Relaxed structures: P21/c La2Si2O7(011) on P2/c GdTaO4(001)

1 cell of La2Si2O7(011) on 3 of GdTaO4(001), with [100] along [010]; the film is strained by +0.7% and −2.3% in the plane and +0.8% along its normal. The learned potential PET-MAD placed the film on the substrate, for up to three pairs of terminations. DFT then relaxed up to 6 Å on each side of the interface, with the rest of the substrate held and the rest of the film rigid, and the same atoms of each slab alone.

The strained slab of P21/c La2Si2O7(011) alone (24 La, 84 O and 24 Si atoms), relaxed in r2SCAN+rVV10:
132
Lattice="0 5.4617 0 -15.4229 0 0 0 0 34.56" pbc="T T F"
La -5.313 4.035 6.646
O -12.86 2.999 6.879
O -4.786 1.769 6.958
O -13.261 0.252 7.127
O -3.353 4.371 7.391
O -9.857 0.256 7.537
La -15.059 4.176 7.678
Si -13.078 1.692 7.8
O -6.523 0.091 7.986
O -6.742 2.845 8.094
Si -5.791 1.522 8.194
O -9.664 3.012 8.156
La -11.574 4.368 8.308
Si -10.043 1.504 8.521
O -1.351 0.136 8.581
O -14.32 2.135 8.723
Si -2.415 4.373 8.69
O -11.727 1.572 8.793
O -1.442 3.072 8.78
La -8.013 4.351 9.421
O -5.222 1.524 9.754
O -14.354 4.848 9.768
O -9.41 1.007 9.921
O -3.305 4.419 10.053
La -0.46 1.541 10.376
O -12.203 4.173 10.919
Si -6.109 1.624 11.121
O -7.187 2.841 11.102
O -9.638 3.879 11.206
Si -13.829 4.392 11.219
O -6.975 0.256 11.392
Si -2.756 4.34 11.568
O -1.705 0.094 11.931
O -14.44 3.038 11.86
O -1.949 2.979 11.992
Si -10.989 4.145 12.011
La -9.134 1.54 12.113
O -14.133 0.116 12.284
O -5.272 1.976 12.455
O -3.991 4.639 12.537
O -10.968 0.035 12.895
O -11.086 2.919 13.087
La -6.208 4.224 13.267
La -3.305 1.454 13.448
La -0.414 4.276 13.7
La -12.931 1.512 13.881
O -8.051 2.82 14.062
O -8.169 0.242 14.247
O -15.15 1.105 14.608
O -13.868 3.765 14.691
O -5.01 0.158 14.863
La -10.004 4.2 15.037
O -1.995 0.17 15.244
Si -8.129 1.592 15.16
O -4.744 2.748 15.186
O -1.77 2.757 15.158
Si -0.964 1.403 15.589
O -12.135 0.017 15.7
Si -5.313 1.391 15.879
O -9.495 1.882 15.95
Si -12.992 4.125 15.989
O -11.963 2.876 16.102
O -6.895 1.569 16.203
La -3.42 4.238 16.679
O -0.517 1.404 17.147
O -4.525 0.993 17.224
O -13.884 4.302 17.339
O -9.88 4.719 17.263
La -10.987 1.467 17.805
O -7.512 4.131 18.285
O -2.441 2.831 18.384
Si -1.41 1.583 18.496
O -4.911 3.822 18.528
Si -9.093 4.316 18.608
O -2.266 0.23 18.787
Si -13.44 4.303 18.898
O -12.406 0.072 19.243
O -12.635 2.95 19.331
O -9.665 2.959 19.298
Si -6.274 4.116 19.324
La -4.398 1.511 19.453
O -9.397 0.087 19.623
O -0.535 1.948 19.794
O -14.678 4.61 19.877
O -6.232 0.006 20.234
O -6.35 2.89 20.426
La -1.471 4.195 20.606
La -13.991 1.425 20.787
La -11.1 4.247 21.04
La -8.195 1.483 21.22
O -3.314 2.791 21.401
O -3.433 0.213 21.586
O -10.413 1.076 21.947
O -9.131 3.736 22.03
O -0.273 0.129 22.202
La -5.267 4.171 22.376
Si -3.393 1.563 22.499
O -12.456 2.728 22.497
O -0.008 2.719 22.525
O -12.682 0.141 22.583
Si -11.649 1.374 22.925
O -7.421 5.428 23.093
Si -0.592 1.367 23.204
O -4.801 1.776 23.213
O -7.223 2.828 23.359
Si -8.282 4.059 23.361
O -2.174 1.558 23.535
La -14.005 4.231 24.104
O -11.16 1.317 24.457
O -15.308 0.983 24.596
O -5.16 4.556 24.698
O -9.131 4.108 24.751
La -6.318 1.339 25.022
O -2.708 4.16 25.554
O -13.062 2.714 25.683
Si -12.067 1.437 25.809
O -0.109 3.793 25.908
O -13.096 0.198 25.999
Si -4.295 4.081 25.962
Si -8.525 4.068 26.295
O -4.591 2.527 26.391
O -7.585 5.397 26.409
O -7.813 2.627 26.498
Si -1.491 4.146 26.641
La -14.934 1.583 26.688
O -11.066 1.567 27.059
O -4.508 5.074 27.231
O -1.455 0.14 27.379
O -9.55 4.331 27.515
O -1.712 2.935 27.717
La -9.135 1.148 27.786
La -3.351 1.372 27.913
